Relaxed structures: P63/mmc Ru(10-10) on Fm-3m TiN(100)

3 cells of Ru(10-10) on 4 of TiN(100), with [0001] along [001]; the film is strained by +4.5% and −0.8% in the plane and −1.0% along its normal. The learned potential PET-MAD placed the film on the substrate, for up to three pairs of terminations. DFT then relaxed up to 6 Å on each side of the interface, with the rest of the substrate held and the rest of the film rigid, and the same atoms of each slab alone.

The interface (N24Ru30Ti24), relaxed in r2SCAN+rVV10:
78
Lattice="2.9929 2.9929 0 -5.9858 5.9858 0 0 0 35.84" pbc="T T F"
N -2.991 2.992 6.675
N 0.001 2.993 6.675
N -5.984 5.985 6.675
N -2.991 5.985 6.675
Ti -1.496 4.487 6.858
Ti 1.497 4.487 6.858
Ti -4.489 7.48 6.858
Ti -1.496 7.48 6.858
N -1.497 4.488 8.839
N 1.496 4.488 8.839
N -4.49 7.481 8.839
N -1.497 7.481 8.839
Ti -0.002 2.991 8.859
Ti 2.991 2.991 8.859
Ti -2.995 5.984 8.859
Ti -0.002 5.984 8.859
Ti 1.494 1.496 10.939
Ti -1.499 4.489 10.939
Ti 1.494 4.489 10.939
Ti -1.499 7.482 10.939
N -0.001 2.992 10.968
N 2.992 2.992 10.968
N -2.993 5.984 10.968
N 0 5.985 10.968
N -1.498 4.489 13.049
N 1.494 1.496 13.072
Ti -0.006 2.997 13.081
Ti 2.991 2.992 13.094
N 1.498 4.485 13.079
Ti -2.99 5.981 13.081
Ti -0.002 5.985 13.071
N -1.502 7.485 13.079
Ti 1.495 1.496 15.19
N 2.991 2.992 15.237
Ti -1.498 4.489 15.2
Ti 1.494 4.489 15.215
N -0.002 5.985 15.204
Ti -1.498 7.481 15.215
N -0.001 2.991 15.25
N -2.996 5.986 15.25
N -1.498 4.489 17.185
N 1.495 1.496 17.349
Ti 2.991 2.992 17.343
N 1.504 4.479 17.288
N -1.508 7.491 17.288
Ti -0.003 5.985 17.372
Ti -0.006 2.996 17.501
Ti -2.991 5.981 17.501
Ru -1.189 1.192 19.348
Ru -4.794 4.797 19.348
Ru -2.99 2.996 19.691
Ru 1.498 1.498 19.845
Ru -0.506 3.502 20.241
Ru -2.483 5.479 20.24
Ru 0.002 0.001 21.527
Ru -1.953 1.956 21.777
Ru -4.03 4.033 21.777
Ru 0.546 2.45 22.364
Ru -3.536 6.531 22.364
Ru -1.495 4.491 22.478
Ru -0.976 0.979 23.972
Ru -2.991 2.995 24.03
Ru -5.007 5.01 23.972
Ru 1.498 1.499 24.72
Ru -0.497 3.494 24.72
Ru -2.493 5.489 24.72
Ru -1.993 1.996 26.311
Ru -3.988 3.991 26.311
Ru -5.983 5.987 26.311
Ru 0.504 2.495 27.053
Ru -1.491 4.491 27.053
Ru -3.486 6.486 27.053
Ru -0.993 1.001 28.584
Ru -2.989 2.996 28.584
Ru -4.984 4.991 28.584
Ru -0.495 3.491 29.213
Ru -2.49 5.487 29.213
Ru -4.486 7.482 29.213

The strained slab of P63/mmc Ru(10-10) alone (Ru30), relaxed in r2SCAN+rVV10:
30
Lattice="2.9929 2.9929 0 -5.9858 5.9858 0 0 0 23.04" pbc="T T F"
Ru -0.99 1.008 6.634
Ru -2.985 3.003 6.634
Ru -4.98 4.998 6.634
Ru 1.504 1.507 7.326
Ru -0.491 3.502 7.326
Ru -2.486 5.498 7.326
Ru 0.008 0.01 8.829
Ru -1.987 2.006 8.829
Ru -3.982 4.001 8.829
Ru 0.507 2.504 9.582
Ru -1.489 4.5 9.582
Ru -3.484 6.495 9.582
Ru -0.99 1.008 11.155
Ru -2.985 3.003 11.155
Ru -4.981 4.999 11.155
Ru 1.504 1.507 11.878
Ru -0.491 3.503 11.878
Ru -2.487 5.498 11.878
Ru 0.008 0.01 13.468
Ru -1.987 2.005 13.468
Ru -3.982 4 13.468
Ru 0.51 2.504 14.211
Ru -1.485 4.499 14.211
Ru -3.481 6.495 14.211
Ru -0.987 1.01 15.742
Ru -2.982 3.005 15.742
Ru -4.978 5 15.742
Ru -0.489 3.5 16.371
Ru -2.484 5.495 16.371
Ru -4.48 7.491 16.371
